Relaxed crystal structures

FeScGeSe5 (R3m), relaxed in r2SCAN+rVV10:
{"group": "R3m", "cell": {"a": 3.684, "c": 44.823}, "sites": [["Fe", "3a", 0, 0, 0], ["Sc", "3a", 0, 0, 0.4594], ["Ge", "3a", 0, 0, 0.2088], ["Se", "3a", 0, 0, 0.0926], ["Se", "3a", 0, 0, 0.3046], ["Se", "3a", 0, 0, 0.5735], ["Se", "3a", 0, 0, 0.6952], ["Se", "3a", 0, 0, 0.8312]]}

FeScGeSe5 (Cmc21), relaxed in r2SCAN+rVV10:
{"group": "Cmc2_1", "cell": {"a": 3.759, "b": 33.796, "c": 6.292}, "sites": [["Sc", "4a", 0, 0.7, 0.265], ["Fe", "4a", 0, 0.1692, 0.8487], ["Ge", "4a", 0, 0.9699, 0.1129], ["Se", "4a", 0, 0.6366, -0.0089], ["Se", "4a", 0, 0.1629, 0.478], ["Se", "4a", 0, 0.2336, 0.0137], ["Se", "4a", 0, 0.4321, -0.0144], ["Se", "4a", 0, 0.9642, 0.4906]]}

FeScGeSe5 (P21/m), relaxed in r2SCAN+rVV10:
{"group": "P2_1/m", "cell": {"a": 5.469, "b": 3.779, "c": 18.9, "beta": 89.58}, "sites": [["Sc", "2e", 0.7395, 0.25, 0.055], ["Ge", "2e", 0.5304, 0.75, 0.2514], ["Fe", "2e", 0.5283, 0.75, 0.4446], ["Se", "2e", 0.2483, 0.25, 0.0454], ["Se", "2e", 0.8077, 0.75, 0.1545], ["Se", "2e", 0.2609, 0.25, 0.2486], ["Se", "2e", 0.7966, 0.75, 0.3489], ["Se", "2e", 0.2521, 0.25, 0.4503]]}

FeScGeSe5 (P-1), relaxed in r2SCAN+rVV10:
{"group": "P-1", "cell": {"a": 16.789, "b": 7.811, "c": 6.318, "alpha": 90.58, "beta": 80.49, "gamma": 78.13}, "sites": [["Sc", "2i", 0.6903, 1.0051, 0.0877], ["Sc", "2i", 0.6948, 0.4981, 0.1109], ["Ge", "2i", 0.6333, 0.2728, 0.7147], ["Ge", "2i", 0.7636, 0.7223, 0.4735], ["Fe", "2i", 0.963, 0.8811, 0.1371], ["Fe", "2i", 0.9648, 0.3836, 0.1376], ["Se", "2i", 0.5702, 1.0579, 0.8642], ["Se", "2i", 0.556, 0.5554, 0.8964], ["Se", "2i", 0.611, 0.2918, 0.3563], ["Se", "2i", 0.6297, 0.7819, 0.3776], ["Se", "2i", 0.764, 0.228, 0.8272], ["Se", "2i", 0.7698, 0.7128, 0.844], ["Se", "2i", 0.8194, 0.9561, 0.3215], ["Se", "2i", 0.8214, 0.4332, 0.3262], ["Se", "2i", 0.97, 0.8999, 0.7571], ["Se", "2i", 0.9703, 0.3979, 0.7566]]}

FeScGeSe5 (P21/m), relaxed in r2SCAN+rVV10:
{"group": "P2_1/m", "cell": {"a": 5.49, "b": 3.753, "c": 94.448, "beta": 89.72}, "sites": [["Sc", "2e", 0.7491, 0.25, 0.0108], ["Sc", "2e", 0.7454, 0.25, 0.0514], ["Sc", "2e", 0.2436, 0.75, 0.0729], ["Sc", "2e", 0.24, 0.75, 0.1135], ["Sc", "2e", 0.729, 0.25, 0.1355], ["Ge", "2e", 0.5135, 0.75, 0.1746], ["Ge", "2e", 0.4985, 0.75, 0.2135], ["Ge", "2e", 0.4912, 0.75, 0.2525], ["Ge", "2e", 0.4923, 0.75, 0.2915], ["Ge", "2e", 0.5055, 0.75, 0.3305], ["Fe", "2e", 0.5286, 0.75, 0.3691], ["Fe", "2e", 0.4778, 0.25, 0.3914], ["Fe", "2e", 0.4791, 0.25, 0.4289], ["Fe", "2e", 0.5303, 0.75, 0.4513], ["Fe", "2e", 0.5273, 0.75, 0.4888], ["Se", "2e", 0.2492, 0.25, 0.0092], ["Se", "2e", 0.7473, 0.75, 0.0311], ["Se", "2e", 0.2453, 0.25, 0.053], ["Se", "2e", 0.7437, 0.75, 0.0713], ["Se", "2e", 0.2417, 0.25, 0.0932], ["Se", "2e", 0.7398, 0.75, 0.1154], ["Se", "2e", 0.2376, 0.25, 0.1335], ["Se", "2e", 0.7991, 0.75, 0.1556], ["Se", "2e", 0.2465, 0.25, 0.1728], ["Se", "2e", 0.7788, 0.75, 0.1943], ["Se", "2e", 0.2277, 0.25, 0.2129], ["Se", "2e", 0.768, 0.75, 0.2331], ["Se", "2e", 0.2203, 0.25, 0.2525], ["Se", "2e", 0.7648, 0.75, 0.2719], ["Se", "2e", 0.2214, 0.25, 0.2921], ["Se", "2e", 0.7703, 0.75, 0.3106], ["Se", "2e", 0.2339, 0.25, 0.3319], ["Se", "2e", 0.7856, 0.75, 0.3494], ["Se", "2e", 0.2515, 0.25, 0.3706], ["Se", "2e", 0.7547, 0.75, 0.3899], ["Se", "2e", 0.218, 0.25, 0.4103], ["Se", "2e", 0.7559, 0.75, 0.4303], ["Se", "2e", 0.2535, 0.25, 0.4499], ["Se", "2e", 0.7897, 0.75, 0.4701], ["Se", "2e", 0.2503, 0.25, 0.4902]]}

FeScGeSe5 (Pmn21), relaxed in r2SCAN+rVV10:
{"group": "Pmn2_1", "cell": {"a": 3.779, "b": 18.857, "c": 5.468}, "sites": [["Sc", "2a", 0, 0.0552, 0.74], ["Ge", "2a", 0, 0.7482, 0.0365], ["Fe", "2a", 0, 0.5511, 0.0474], ["Se", "2a", 0, 0.0454, 0.249], ["Se", "2a", 0, 0.8452, 0.3124], ["Se", "2a", 0, 0.2482, 0.2672], ["Se", "2a", 0, 0.65, 0.304], ["Se", "2a", 0, 0.4449, 0.2797]]}

FeScSe3 (Cmme), relaxed in r2SCAN+rVV10:
{"group": "Cmme", "cell": {"a": 5.436, "b": 15.986, "c": 5.367}, "sites": [["Fe", "4a", 0.25, 0, 0], ["Sc", "4g", 0, 0.25, 0.2446], ["Se", "4g", 0, 0.25, 0.7449], ["Se", "8m", 0, 0.0808, 0.261]]}

FeScGeSe5 (Cmce), relaxed in r2SCAN+rVV10:
{"group": "Cmce", "cell": {"a": 7.597, "b": 11.942, "c": 18.384}, "sites": [["Fe", "8f", 0, 0.2381, 0.149], ["Sc", "8c", 0.25, 0.25, 0], ["Ge", "8f", 0, 0.2316, 0.3465], ["Se", "8f", 0, 0.1088, 0.4478], ["Se", "8f", 0, 0.1125, 0.2464], ["Se", "8f", 0, 0.114, 0.0502], ["Se", "16g", 0.2427, 0.1424, 0.865]]}

FeScGeSe5 (P-1), relaxed in r2SCAN+rVV10:
{"group": "P-1", "cell": {"a": 15.932, "b": 7.602, "c": 7.375, "alpha": 75.34, "beta": 76.02, "gamma": 89.89}, "sites": [["Sc", "1a", 0, 0, 0], ["Sc", "1c", 0, 0.5, 0], ["Sc", "1d", 0.5, 0, 0], ["Sc", "1e", 0.5, 0.5, 0], ["Fe", "2i", 0.1416, 0.2116, 0.1539], ["Ge", "2i", 0.1418, 0.7095, 0.1636], ["Ge", "2i", 0.3446, 0.179, 0.2888], ["Fe", "2i", 0.3506, 0.6807, 0.2842], ["Se", "2i", 0.1964, 0.145, 0.4307], ["Se", "2i", 0.202, 0.6453, 0.4292], ["Se", "2i", 0.1777, 0.0063, 0.9443], ["Se", "2i", 0.1775, 0.5199, 0.9437], ["Se", "2i", 0.9905, 0.1833, 0.2706], ["Se", "2i", 0.9892, 0.6816, 0.2771], ["Se", "2i", 0.4193, 0.9103, 0.3892], ["Se", "2i", 0.4197, 0.3985, 0.39], ["Se", "2i", 0.386, 0.2638, 0.9462], ["Se", "2i", 0.3892, 0.7635, 0.9454]]}

FeScGeSe5 (P-1), relaxed in r2SCAN+rVV10:
{"group": "P-1", "cell": {"a": 6.634, "b": 10.27, "c": 6.575, "alpha": 76.91, "beta": 100.88, "gamma": 70.77}, "sites": [["Sc", "2i", 0.1891, 0.1039, -0.0066], ["Fe", "2i", 0.106, 0.4191, 0.3769], ["Ge", "2i", 0.6887, 0.2145, 0.3691], ["Se", "2i", -0.015, 0.2504, 0.2399], ["Se", "2i", 0.3963, 0.4423, 0.2342], ["Se", "2i", 0.8025, 0.6434, 0.2421], ["Se", "2i", 0.6019, 0.0296, 0.2595], ["Se", "2i", 0.2171, 0.8475, 0.2412]]}

FeScGeSe5 (Cm), relaxed in r2SCAN+rVV10:
{"group": "Cm", "cell": {"a": 14.267, "b": 3.768, "c": 15.971, "beta": 76.96}, "sites": [["Sc", "2a", 0, 0, 0.004], ["Sc", "2a", 1, 0, 0.5037], ["Fe", "2a", 0.0789, 0.5, 0.1402], ["Ge", "2a", 0.1451, 0.5, 0.3421], ["Fe", "2a", 0.8574, 0.5, 0.6456], ["Ge", "2a", 0.9062, 0.5, 0.8594], ["Se", "2a", 0.2182, 0.5, 0.1983], ["Se", "2a", 0.7789, 0.5, 0.7926], ["Se", "2a", 0.9764, 0, 0.1758], ["Se", "2a", 0.0186, 0, 0.8236], ["Se", "2a", 0.1336, 0.5, 0.9891], ["Se", "2a", 0.859, 0.5, 0.0098], ["Se", "2a", 0.1974, 0, 0.4201], ["Se", "2a", 0.8091, 0, 0.5741], ["Se", "2a", 0.9765, 0.5, 0.3858], ["Se", "2a", 0.0278, 0.5, 0.613]]}

FeScGeSe5 (P21/m), relaxed in r2SCAN+rVV10:
{"group": "P2_1/m", "cell": {"a": 15.852, "b": 3.776, "c": 6.824, "beta": 96.26}, "sites": [["Sc", "2e", 0.0877, 0.25, 0.1083], ["Ge", "2e", 0.26, 0.75, 0.3285], ["Fe", "2e", 0.4486, 0.75, 0.0881], ["Se", "2e", 0.9949, 0.75, 0.2435], ["Se", "2e", 0.2037, 0.75, 0.9996], ["Se", "2e", 0.1956, 0.25, 0.4851], ["Se", "2e", 0.4077, 0.75, 0.406], ["Se", "2e", 0.4034, 0.25, 0.8812]]}

FeScGeSe5 (Cm), relaxed in r2SCAN+rVV10:
{"group": "Cm", "cell": {"a": 33.922, "b": 3.749, "c": 6.281, "beta": 89.58}, "sites": [["Sc", "2a", 0.701, 0, 0.26], ["Sc", "2a", 0.8015, 0.5, 0.231], ["Fe", "2a", 0.67, 0.5, 0.8496], ["Fe", "2a", 0.8326, 0, 0.6413], ["Ge", "2a", 0.9712, 0, 0.1208], ["Ge", "2a", 0.0314, 0, 0.6184], ["Se", "2a", 0.6374, 0, -0.0062], ["Se", "2a", 0.6641, 0.5, 0.4793], ["Se", "2a", 0.7347, 0.5, -0.0009], ["Se", "2a", 0.7678, 0, 0.4916], ["Se", "2a", 0.8382, 0, 0.0112], ["Se", "2a", 0.8651, 0.5, 0.4965], ["Se", "2a", 0.9334, 0.5, -0.0042], ["Se", "2a", 0.9658, 0, 0.4992], ["Se", "2a", 0.0369, 0, -0.0035], ["Se", "2a", 0.0692, 0.5, 0.49]]}

FeScGeSe5 (P-1), relaxed in r2SCAN+rVV10:
{"group": "P-1", "cell": {"a": 6.642, "b": 6.652, "c": 37.607, "alpha": 85.82, "beta": 89.73, "gamma": 69.09}, "sites": [["Fe", "2i", 0.1279, 0.3908, 0.4203], ["Fe", "2i", 0.1349, 0.3745, 0.5267], ["Fe", "2i", 0.3597, 0.1331, 0.4719], ["Fe", "2i", 0.3711, 0.1108, 0.5796], ["Sc", "2i", 0.0314, 0.6328, 0.8308], ["Sc", "2i", 0.033, 0.1675, 0.7754], ["Sc", "2i", 0.4671, 0.3324, 0.2246], ["Sc", "2i", 0.4686, 0.8672, 0.1692], ["Ge", "2i", 0.1274, 0.4334, 0.3241], ["Ge", "2i", 0.1921, 0.2348, 0.9288], ["Ge", "2i", 0.3079, 0.2652, 0.0712], ["Ge", "2i", 0.3722, 0.0665, 0.6758], ["Se", "2i", 0.17, 0.1592, 0.0202], ["Se", "2i", 0.1728, 0.1023, 0.118], ["Se", "2i", 0.1933, 0.6509, 0.0699], ["Se", "2i", 0.2142, 0.6105, 0.173], ["Se", "2i", 0.22, 0.0888, 0.2189], ["Se", "2i", 0.2304, 0.9544, 0.6276], ["Se", "2i", 0.2424, 0.0507, 0.3207], ["Se", "2i", 0.2439, 0.9083, 0.7261], ["Se", "2i", 0.247, 0.9867, 0.5266], ["Se", "2i", 0.2501, 0.0035, 0.4215], ["Se", "2i", 0.2509, 0.4967, 0.5772], ["Se", "2i", 0.2531, 0.5183, 0.473], ["Se", "2i", 0.2559, 0.5918, 0.2738], ["Se", "2i", 0.2579, 0.4492, 0.6791], ["Se", "2i", 0.27, 0.545, 0.3722], ["Se", "2i", 0.28, 0.4112, 0.781], ["Se", "2i", 0.2858, 0.8894, 0.827], ["Se", "2i", 0.3067, 0.8491, 0.93], ["Se", "2i", 0.3272, 0.3977, 0.882], ["Se", "2i", 0.33, 0.3408, 0.9798]]}

FeScGeSe5 (P-1), relaxed in r2SCAN+rVV10:
{"group": "P-1", "cell": {"a": 15.915, "b": 7.608, "c": 7.375, "alpha": 75.33, "beta": 76.45, "gamma": 89.89}, "sites": [["Sc", "2i", -0.0004, 0.2432, 0.0005], ["Sc", "2i", 0.4999, 0.2428, -0.0008], ["Fe", "2i", 0.1438, 0.9597, 0.1602], ["Ge", "2i", 0.1403, 0.4601, 0.1617], ["Fe", "2i", 0.3468, 0.9305, 0.285], ["Ge", "2i", 0.3477, 0.4306, 0.2859], ["Se", "2i", 0.2023, 0.8969, 0.4219], ["Se", "2i", 0.1982, 0.3917, 0.4366], ["Se", "2i", 0.1779, 0.7556, 0.947], ["Se", "2i", 0.1775, 0.2683, 0.9477], ["Se", "2i", 0.9915, 0.9327, 0.2731], ["Se", "2i", 0.9889, 0.4318, 0.2748], ["Se", "2i", 0.4188, 0.6501, 0.3898], ["Se", "2i", 0.4195, 0.1595, 0.3878], ["Se", "2i", 0.3881, 0.014, 0.9428], ["Se", "2i", 0.3866, 0.5137, 0.9464]]}

FeScGeSe5 (P-1), relaxed in r2SCAN+rVV10:
{"group": "P-1", "cell": {"a": 3.701, "b": 6.687, "c": 45.404, "alpha": 87.52, "beta": 89.68, "gamma": 89.43}, "sites": [["Fe", "2i", 0.2297, 0.4074, 0.031], ["Fe", "2i", 0.2359, 0.756, 0.9163], ["Fe", "2i", 0.2647, 0.9652, 0.1519], ["Sc", "2i", 0.2441, 0.5741, 0.5741], ["Sc", "2i", 0.2507, 0.2427, 0.5007], ["Sc", "2i", 0.257, 0.6094, 0.3635], ["Ge", "2i", 0.2064, 0.4758, 0.8429], ["Ge", "2i", 0.2394, 0.8645, 0.7633], ["Ge", "2i", 0.2411, 0.1964, 0.6967], ["Se", "2i", 0.2339, 0.8562, 0.8159], ["Se", "2i", 0.235, 0.2086, 0.7484], ["Se", "2i", 0.2366, 0.1632, 0.8778], ["Se", "2i", 0.2385, 0.5231, 0.6772], ["Se", "2i", 0.2451, 0.9044, 0.534], ["Se", "2i", 0.2478, 0.2332, 0.6045], ["Se", "2i", 0.252, 0.5831, 0.4651], ["Se", "2i", 0.2542, 0.9748, 0.3258], ["Se", "2i", 0.255, 0.3015, 0.1215], ["Se", "2i", 0.2565, 0.3112, 0.2564], ["Se", "2i", 0.2584, 0.44, 0.9416], ["Se", "2i", 0.2606, 0.2696, 0.3944], ["Se", "2i", 0.2623, 0.71, 0.9996], ["Se", "2i", 0.2633, 0.0864, 0.058], ["Se", "2i", 0.2853, 0.6609, 0.1872]]}
